Relaxed structures from a DFT study of an O vacancy holding one H in amorphous In-Ga-Zn oxide (In:Ga:Zn = 1:1:4)

They can include metastable forms and reference structures, such as a clean host or a free molecule. Learned potentials proposed many of the starting structures, and made any amorphous part.

A periodic cell (Ga12HIn12O83Zn48, charge +1), relaxed in r2SCAN:
156
Lattice="12.4919 0 0 0 12.4919 0 0 0 12.4919" pbc="T T T"
Ga 2.453 2.044 0.057
O 2.94 4.663 0.091
Zn 0.638 7.081 0.093
O 1.869 0.312 0.214
Zn 5.425 10.857 0.221
O 9.647 5.93 0.328
O 5.69 0.316 0.355
O 6.398 4.496 0.409
Zn 3.845 6.431 0.412
O 5.406 7.488 0.394
In 7.433 6.274 0.451
O 11.27 0.819 0.739
O 8.469 2.117 0.702
O 9.646 9.02 0.964
O 8.467 11.73 1.097
Zn 2.731 11.364 1.341
Zn 11.595 9.705 1.377
Ga 7.341 3.314 1.501
Zn 0.372 0.248 1.581
O 3.255 2.425 1.714
O 0.855 10.815 1.819
Zn 4.918 1.202 1.904
Ga 3.027 4.23 1.914
In 9.656 0.775 1.985
O 0.281 6.675 1.988
Zn 10.207 5.244 2.075
Zn 5.567 8.342 2.129
O 5.684 10.274 2.075
O 7.337 7.362 2.202
O 3.767 5.92 2.348
O 8.367 4.457 2.547
Ga 8.918 8.282 2.502
O 6.064 2.561 2.603
Zn 7.454 11.063 2.574
O 3.603 12.443 2.72
O 0.729 1.452 3.139
O 9.81 6.841 3.133
O 10.751 11.835 3.084
In 1.918 6.627 3.234
O 1.75 4.381 3.254
O 11.614 9.162 3.274
O 2.178 8.702 3.455
Ga 0.825 9.909 3.458
Zn 0.177 3.252 3.569
O 11.043 4.236 3.624
Zn 11.618 7.225 3.552
O 8.432 9.692 3.587
Zn 4.901 11.315 3.592
Zn 2.639 1.395 3.7
O 9.002 1.668 3.743
Zn 7.756 5.924 3.732
O 6.612 12.273 3.845
O 5.076 8.242 4.044
Zn 12.1 0.19 4.139
Zn 9.21 3.506 4.111
Zn 4.793 6.324 4.139
Zn 10.212 10.357 4.157
Ga 5.76 3.26 4.293
O 6.088 5.029 4.411
O 3.975 2.848 4.683
Zn 6.837 8.919 4.715
Ga 7.702 0.86 4.823
O 0.673 11.084 4.819
Zn 3.449 8.912 4.933
O 2.987 6.221 5.013
O 7.701 7.307 5.029
Zn 2.553 4.205 5.168
O 3.955 10.822 5.239
O 6.922 2.423 5.474
O 11.755 6.889 5.479
O 2.305 1.029 5.691
O 0.528 3.642 5.746
O 9.045 4.777 5.672
In 11.172 4.845 5.847
O 11.704 0.698 5.92
Zn 2.224 11.593 5.886
O 8.769 0.045 6.111
O 10.433 9.918 6.076
O 6.829 10.141 6.147
Zn 3.991 1.723 6.331
O 2.475 8.427 6.531
Ga 5.312 11.028 6.519
Zn 0.696 1.782 6.614
Ga 10.992 8.174 6.598
Zn 11.858 11.211 6.624
O 5.327 0.344 6.822
In 7.93 6.393 6.758
Zn 8.575 10.704 6.771
Ga 10.151 0.988 6.927
Zn 8.043 3.328 6.894
Ga 2.839 6.636 6.894
O 10.068 2.807 7.103
O 2.859 4.702 7.122
O 9.623 7.395 7.522
O 1.141 11.171 7.507
Zn 1.1 4.142 7.722
O 6.835 4.788 7.665
O 4.449 6.698 7.835
Zn 4.821 4.6 7.878
O 11.807 5.01 8.009
O 4.575 10.158 7.982
O 4.572 2.568 8.091
O 12.058 8.527 8.103
In 1.562 9.218 8.195
O 10.848 12.291 8.191
Ga 6.03 1.342 8.256
O 7.738 1.897 8.269
Zn 5.363 8.412 8.314
O 7.115 7.531 8.475
Zn 0.574 0.19 8.708
O 1.773 6.901 8.704
O 8.352 10.387 8.686
Zn 10.58 3.681 8.751
Zn 3.935 11.587 8.978
In 12.156 6.723 9.244
In 8.938 8.433 9.297
Zn 3.128 2.204 9.397
O 2.606 0.297 9.487
O 1.7 3.625 9.564
In 7.063 5.649 9.625
Zn 9.825 11.589 9.613
O 5.62 12.489 9.556
H 0.984 3.018 9.812
O 8.859 4.502 9.86
In 3.492 6.577 9.877
Zn 7.136 11.315 9.909
O 5.003 5.125 10.057
In 8.434 2.334 10.241
O 4.493 8.399 10.166
O 1.533 9.857 10.205
O 10.551 2.587 10.331
O 10.325 7.167 10.255
O 12.45 12.086 10.548
O 8.488 0.18 10.677
O 10.076 9.994 10.74
O 6.483 2.532 10.813
Zn 12.087 10.082 10.839
Zn 1.95 11.73 11.05
Zn 5.243 1.065 11.14
Zn 10.195 5.273 11.075
O 7.567 7.15 11.055
O 12.341 5.734 11.175
O 3.774 2.325 11.283
Zn 6.065 8.429 11.286
Zn 2.967 9.063 11.332
In 11.826 1.41 11.394
Zn 5.156 3.818 11.524
Zn 1.301 4.54 11.499
O 6.89 10.186 11.525
O 2.453 7.23 11.75
O 0.831 2.745 12.023
Zn 10.37 7.777 12.113
Zn 8.809 10.365 12.235
O 3.537 10.641 12.225
O 12.137 8.733 12.284
Zn 7.591 0.556 12.418

A periodic cell (Ga12HIn12O83Zn48, charge +1), relaxed in HSE06:
156
Lattice="12.4919 0 0 0 12.4919 0 0 0 12.4919" pbc="T T T"
Ga 2.454 2.069 0.044
O 2.85 4.676 0.117
Zn 0.648 7.09 0.085
O 1.891 0.33 0.218
Zn 5.428 10.861 0.236
O 9.621 5.956 0.324
O 5.667 0.31 0.358
O 6.412 4.508 0.436
In 7.418 6.285 0.44
Zn 3.828 6.418 0.417
O 5.393 7.48 0.398
O 11.259 0.779 0.721
O 8.508 2.137 0.769
O 9.641 9.045 0.95
O 8.438 11.77 1.086
Zn 2.735 11.374 1.338
Zn 11.599 9.716 1.369
Ga 7.353 3.324 1.522
Zn 0.38 0.269 1.564
O 3.246 2.443 1.704
O 0.863 10.828 1.822
Zn 4.906 1.224 1.89
Ga 2.989 4.238 1.917
In 9.659 0.767 1.988
O 0.318 6.693 1.993
Zn 10.175 5.255 2.075
Zn 5.565 8.344 2.132
O 5.681 10.272 2.087
O 7.34 7.365 2.185
O 3.75 5.917 2.352
Ga 8.918 8.289 2.474
O 6.069 2.562 2.607
O 8.369 4.458 2.58
Zn 7.453 11.07 2.568
O 3.606 12.456 2.721
O 0.71 1.46 3.131
O 9.816 6.863 3.114
O 10.744 11.839 3.088
In 1.931 6.638 3.242
O 1.744 4.393 3.273
O 11.621 9.173 3.258
Zn 11.619 7.241 3.526
O 2.164 8.702 3.478
Ga 0.825 9.919 3.453
Zn 0.174 3.263 3.58
O 11.048 4.258 3.626
O 8.434 9.686 3.568
Zn 4.908 11.339 3.594
Zn 2.621 1.392 3.689
Zn 7.727 5.934 3.714
O 9.028 1.664 3.756
O 6.626 12.274 3.853
O 5.08 8.23 4.049
Zn 12.099 0.188 4.141
Zn 9.237 3.505 4.123
Zn 4.779 6.316 4.144
Zn 10.214 10.348 4.148
Ga 5.76 3.255 4.291
O 6.076 5.022 4.401
O 3.979 2.858 4.689
Zn 6.854 8.903 4.71
Ga 7.716 0.867 4.814
O 0.67 11.08 4.818
Zn 3.448 8.906 4.938
O 2.978 6.234 5.024
O 7.697 7.284 5.035
Zn 2.551 4.214 5.169
O 3.955 10.813 5.233
O 6.923 2.42 5.469
O 11.762 6.909 5.462
O 2.292 1.032 5.667
O 9.091 4.77 5.706
O 0.51 3.66 5.752
In 11.199 4.886 5.829
O 11.699 0.698 5.916
Zn 2.219 11.6 5.877
O 8.746 0.052 6.126
O 10.449 9.918 6.07
O 6.835 10.144 6.126
Zn 3.967 1.725 6.321
Ga 5.313 11.006 6.502
Zn 0.687 1.783 6.632
Ga 11.005 8.183 6.589
O 2.507 8.42 6.567
Zn 11.869 11.223 6.64
O 5.281 0.32 6.818
In 7.968 6.38 6.751
Zn 8.575 10.707 6.773
Ga 10.154 0.96 6.922
Zn 8.038 3.318 6.901
Ga 2.847 6.629 6.913
O 10.019 2.758 7.141
O 2.863 4.702 7.116
O 9.629 7.417 7.502
O 1.161 11.161 7.513
Zn 1.104 4.155 7.723
O 6.849 4.805 7.657
Zn 4.835 4.591 7.875
O 4.454 6.672 7.854
O 11.801 5.014 8.007
O 4.609 10.143 7.974
O 4.56 2.558 8.092
O 12.077 8.495 8.096
Ga 5.994 1.31 8.224
In 1.555 9.213 8.192
O 10.826 12.248 8.169
O 7.663 1.926 8.298
Zn 5.373 8.391 8.314
O 7.141 7.524 8.462
Zn 0.633 0.218 8.714
Zn 10.621 3.636 8.736
O 1.783 6.871 8.716
O 8.342 10.374 8.688
Zn 3.963 11.564 8.971
In 12.159 6.712 9.245
In 8.947 8.441 9.269
Zn 3.108 2.197 9.397
O 2.658 0.272 9.524
O 1.682 3.625 9.575
In 7.074 5.67 9.604
Zn 9.819 11.583 9.61
O 5.629 12.489 9.551
H 0.973 2.992 9.75
O 8.829 4.489 9.873
In 3.507 6.564 9.879
Zn 7.15 11.324 9.933
O 5.033 5.115 10.068
In 8.437 2.323 10.211
O 10.315 7.178 10.23
O 4.502 8.378 10.158
O 1.538 9.848 10.189
O 10.541 2.568 10.328
O 12.466 12.097 10.545
O 8.503 0.18 10.68
O 10.078 9.992 10.739
Zn 12.092 10.091 10.83
O 6.572 2.422 11.023
Zn 5.198 1.031 11.138
Zn 10.142 5.305 11.07
O 7.551 7.139 11.05
Zn 1.956 11.729 11.065
O 12.321 5.754 11.168
O 3.785 2.353 11.277
Zn 6.062 8.424 11.295
Zn 2.975 9.059 11.314
In 11.808 1.398 11.392
Zn 5.241 3.786 11.51
Zn 1.242 4.514 11.486
O 6.879 10.182 11.528
O 2.468 7.225 11.73
O 0.81 2.717 12.021
Zn 10.361 7.814 12.085
Zn 8.801 10.406 12.233
O 3.535 10.63 12.227
O 12.139 8.74 12.278
Zn 7.57 0.648 12.419

A periodic cell (Ga12HIn12O83Zn48, charge +1), relaxed in r2SCAN:
156
Lattice="12.4919 0 0 0 12.4919 0 0 0 12.4919" pbc="T T T"
Ga 2.495 2.105 0.062
O 2.882 4.629 0.133
Zn 0.577 7.058 0.154
Zn 5.371 10.828 0.204
O 5.62 0.272 0.337
O 1.947 0.359 0.287
O 6.432 4.528 0.446
O 9.595 5.978 0.382
In 7.386 6.336 0.436
Zn 3.79 6.415 0.374
O 5.353 7.489 0.394
O 8.518 2.135 0.772
O 11.34 1.064 0.901
O 9.565 9.09 0.993
O 8.431 11.785 1.033
Zn 2.775 11.35 1.375
Ga 7.372 3.342 1.517
Zn 11.479 9.864 1.492
Zn 0.433 0.291 1.584
O 3.247 2.429 1.771
Zn 4.953 1.194 1.901
Ga 3.03 4.244 1.935
O 0.881 10.871 1.866
In 9.641 0.76 1.998
O 0.257 6.603 2.047
Zn 10.155 5.258 2.121
Zn 5.532 8.356 2.121
O 5.679 10.285 2.067
O 7.297 7.354 2.224
O 3.753 5.938 2.345
Ga 8.867 8.287 2.509
Zn 7.464 11.07 2.52
O 6.072 2.58 2.586
O 8.382 4.42 2.645
O 3.65 12.434 2.739
O 10.759 11.669 2.944
O 9.799 6.877 3.148
O 0.668 1.48 3.217
In 1.919 6.651 3.238
Zn 0.115 3.314 3.284
O 1.759 4.346 3.301
O 11.665 9.149 3.344
O 2.216 8.721 3.452
Ga 0.866 9.922 3.478
Zn 2.672 1.432 3.61
Zn 11.607 7.217 3.589
O 8.4 9.708 3.589
Zn 4.98 11.355 3.643
O 11.038 4.249 3.658
Zn 7.756 5.931 3.757
O 6.694 12.322 3.791
O 9.171 1.556 3.852
O 5.085 8.242 4.037
Zn 12.033 0.074 4.064
Zn 4.796 6.33 4.108
Zn 9.192 3.437 4.186
Zn 10.186 10.28 4.166
Ga 5.816 3.272 4.29
O 6.092 5.053 4.431
O 4.062 2.833 4.715
Zn 6.812 8.924 4.73
O 0.746 11.115 4.843
Ga 7.74 0.832 4.896
Zn 3.489 8.969 4.926
O 2.994 6.254 4.984
O 7.747 7.339 5.032
Zn 2.616 4.197 5.163
O 4.03 10.841 5.264
O 7.137 2.536 5.37
O 11.742 6.898 5.524
O 2.271 1.12 5.558
O 9.094 4.792 5.735
O 11.698 0.644 5.891
Zn 0.595 1.931 5.892
In 11.196 4.858 5.918
O 0.572 3.799 5.977
Zn 2.292 11.671 5.989
O 10.428 9.921 6.089
O 6.829 10.158 6.138
O 8.809 0.05 6.221
Zn 4.018 1.608 6.309
Zn 11.904 11.153 6.543
O 5.7 0.423 6.577
Ga 10.969 8.171 6.64
O 2.586 8.464 6.563
Ga 5.337 11.074 6.606
In 7.919 6.436 6.772
Ga 2.916 6.652 6.85
Zn 8.552 10.686 6.781
Zn 8.114 3.374 6.92
Ga 10.21 0.98 6.992
O 2.955 4.7 7.035
O 10.164 2.797 7.157
H 3.393 12.389 7.239
O 1.079 11.097 7.531
O 9.603 7.417 7.578
O 6.874 4.808 7.669
Zn 4.864 4.554 7.838
Zn 1.226 4.461 7.917
O 4.464 6.638 7.863
O 4.55 2.525 8.074
O 11.806 5.045 8.117
O 12.031 8.55 8.132
O 4.698 10.241 8.136
Ga 6.046 1.351 8.163
In 1.565 9.144 8.215
O 7.713 2.006 8.305
O 10.972 12.341 8.295
Zn 5.254 8.395 8.369
O 7.084 7.565 8.483
O 1.718 6.895 8.631
O 8.35 10.428 8.698
Zn 10.582 3.726 8.824
Zn 3.724 11.853 8.762
Zn 0.46 12.257 8.948
In 12.109 6.778 9.312
In 8.886 8.468 9.347
O 5.522 0.06 9.453
Zn 3.059 2.435 9.488
O 2.318 0.493 9.584
O 2.182 4.21 9.621
In 7.085 5.686 9.621
Zn 9.791 11.606 9.632
Zn 7.012 11.316 9.847
O 8.886 4.497 9.929
In 3.37 6.266 9.851
O 5.117 5.048 10.081
O 4.356 8.177 10.169
O 1.473 9.87 10.206
In 8.455 2.311 10.251
O 10.564 2.45 10.259
O 10.291 7.227 10.321
O 8.418 0.145 10.648
O 10.04 9.995 10.76
O 12.382 12.025 10.812
O 7.543 7.209 11.05
Zn 12.052 10.038 10.97
Zn 5.199 1 11.097
O 6.609 2.371 11.122
Zn 10.183 5.345 11.136
Zn 1.992 11.736 11.148
O 12.266 5.733 11.22
Zn 5.947 8.405 11.235
O 3.839 2.344 11.314
Zn 2.906 8.974 11.279
Zn 1.28 4.516 11.357
In 11.831 1.449 11.477
Zn 5.275 3.769 11.543
O 6.794 10.165 11.458
O 2.346 7.156 11.742
O 0.876 2.741 11.961
Zn 10.331 7.839 12.184
Zn 8.713 10.4 12.19
O 3.46 10.579 12.208
Zn 7.519 0.672 12.403
O 12.094 8.762 12.45

A periodic cell (Ga12HIn12O83Zn48, charge +1), relaxed in HSE06:
156
Lattice="12.4919 0 0 0 12.4919 0 0 0 12.4919" pbc="T T T"
Ga 2.488 2.121 0.059
O 2.831 4.638 0.147
Zn 0.589 7.047 0.14
Zn 5.369 10.837 0.21
O 5.629 0.277 0.334
O 1.947 0.376 0.302
O 9.576 5.982 0.374
In 7.371 6.325 0.433
Zn 3.776 6.417 0.377
O 5.35 7.482 0.402
O 6.438 4.52 0.459
O 8.52 2.129 0.802
O 11.33 1.06 0.892
O 9.575 9.085 0.984
O 8.444 11.785 1.043
Zn 2.763 11.359 1.379
Ga 7.373 3.334 1.532
Zn 11.51 9.808 1.471
Zn 0.423 0.299 1.586
O 3.237 2.446 1.764
Zn 4.935 1.211 1.878
Ga 3.005 4.255 1.936
O 0.869 10.871 1.866
In 9.647 0.759 2.005
Zn 10.13 5.261 2.118
O 0.292 6.63 2.054
Zn 5.542 8.366 2.121
O 5.681 10.292 2.071
O 7.305 7.349 2.207
O 3.738 5.941 2.342
Ga 8.871 8.281 2.49
Zn 7.468 11.067 2.526
O 6.071 2.57 2.59
O 8.379 4.416 2.654
O 3.652 12.446 2.737
O 10.754 11.705 2.981
O 9.803 6.883 3.137
O 0.662 1.489 3.22
In 1.937 6.672 3.241
Zn 0.121 3.329 3.288
O 1.759 4.36 3.311
O 11.664 9.156 3.332
O 2.199 8.733 3.473
Ga 0.856 9.937 3.482
Zn 2.665 1.433 3.613
Zn 11.607 7.223 3.576
O 8.407 9.689 3.577
Zn 4.989 11.382 3.644
O 11.044 4.264 3.658
Zn 7.726 5.931 3.739
O 9.177 1.571 3.847
O 6.717 12.314 3.809
O 5.089 8.238 4.036
Zn 12.034 0.095 4.089
Zn 4.791 6.331 4.106
Zn 9.216 3.449 4.19
Zn 10.185 10.282 4.153
Ga 5.814 3.26 4.288
O 6.074 5.039 4.405
O 4.062 2.834 4.719
Zn 6.827 8.909 4.735
O 0.739 11.121 4.845
Ga 7.762 0.842 4.888
Zn 3.493 8.973 4.928
O 2.992 6.267 4.985
O 7.725 7.307 5.04
Zn 2.623 4.208 5.161
O 4.035 10.842 5.259
O 7.133 2.53 5.369
O 11.743 6.909 5.516
O 2.27 1.122 5.563
O 9.127 4.785 5.761
O 11.707 0.654 5.919
Zn 0.604 1.938 5.913
In 11.213 4.884 5.912
O 0.557 3.805 5.983
Zn 2.291 11.67 5.99
O 10.439 9.921 6.081
O 6.827 10.158 6.129
O 8.814 0.055 6.221
Zn 4.019 1.606 6.31
Zn 11.905 11.16 6.547
O 5.684 0.416 6.59
Ga 10.975 8.178 6.632
O 2.605 8.463 6.583
Ga 5.336 11.07 6.602
In 7.944 6.422 6.772
Zn 8.542 10.694 6.78
Zn 8.107 3.362 6.924
Ga 2.926 6.653 6.853
Ga 10.213 0.967 7.007
O 2.953 4.713 7.028
O 10.136 2.77 7.184
H 3.394 12.384 7.244
O 1.079 11.075 7.533
O 9.6 7.436 7.556
O 6.881 4.819 7.664
Zn 4.865 4.553 7.845
Zn 1.229 4.486 7.92
O 4.464 6.632 7.873
O 4.545 2.524 8.079
O 11.799 5.046 8.117
O 12.035 8.524 8.129
O 4.722 10.239 8.134
Ga 6.028 1.341 8.166
In 1.552 9.129 8.207
O 7.684 2.006 8.316
O 10.973 12.327 8.303
Zn 5.264 8.389 8.372
O 7.104 7.554 8.483
O 1.715 6.885 8.632
O 8.347 10.417 8.698
Zn 10.573 3.716 8.819
Zn 3.737 11.844 8.767
Zn 0.478 12.233 8.957
In 12.103 6.766 9.308
In 8.892 8.466 9.32
O 5.523 0.062 9.465
Zn 3.061 2.433 9.499
O 2.327 0.483 9.593
O 2.189 4.216 9.616
In 7.087 5.687 9.609
Zn 9.782 11.594 9.633
In 3.374 6.275 9.843
O 8.872 4.49 9.92
Zn 7.012 11.311 9.859
O 5.124 5.061 10.083
In 8.452 2.301 10.233
O 4.366 8.171 10.168
O 1.474 9.868 10.183
O 10.551 2.453 10.278
O 10.278 7.223 10.293
O 8.418 0.143 10.648
O 10.038 9.982 10.756
O 12.386 12.029 10.82
Zn 12.055 10.034 10.953
Zn 5.21 1.016 11.103
O 6.634 2.368 11.136
Zn 10.154 5.351 11.132
O 7.532 7.178 11.054
O 12.256 5.738 11.206
Zn 5.954 8.388 11.245
Zn 1.992 11.751 11.164
O 3.844 2.356 11.324
Zn 1.263 4.505 11.337
Zn 2.911 8.982 11.257
In 11.816 1.443 11.477
Zn 5.305 3.769 11.529
O 6.789 10.157 11.465
O 2.359 7.157 11.722
O 0.871 2.721 11.925
Zn 10.318 7.844 12.154
Zn 8.711 10.4 12.193
O 3.452 10.584 12.213
Zn 7.534 0.676 12.413
O 12.096 8.74 12.417
